Relaxed crystal structures

La2Ni2O5 (I4/mmm), relaxed in r2SCAN:
{"group": "I4/mmm", "cell": {"a": 5.471, "c": 7.328}, "sites": [["La", "4c", 0, 0.5, 0], ["Ni", "4e", 0, 0, 0.256], ["O", "2a", 0, 0, 0], ["O", "8f", 0.25, 0.25, 0.25]]}

Y2NiO4 (I4/mmm), relaxed in r2SCAN:
{"group": "I4/mmm", "cell": {"a": 3.761, "c": 11.741}, "sites": [["Y", "4e", 0, 0, 0.3646], ["Ni", "2a", 0, 0, 0], ["O", "4c", 0, 0.5, 0], ["O", "4e", 0, 0, 0.1813]]}

La2Ni3Th2O10 (I4/mmm), relaxed in r2SCAN:
{"group": "I4/mmm", "cell": {"a": 3.843, "c": 27.69}, "sites": [["Th", "4e", 0, 0, 0.4319], ["La", "4e", 0, 0, 0.3026], ["Ni", "2a", 0, 0, 0], ["Ni", "4e", 0, 0, 0.1409], ["O", "4c", 0, 0.5, 0], ["O", "4e", 0, 0, 0.0698], ["O", "8g", 0, 0.5, 0.1346], ["O", "4e", 0, 0, 0.218]]}
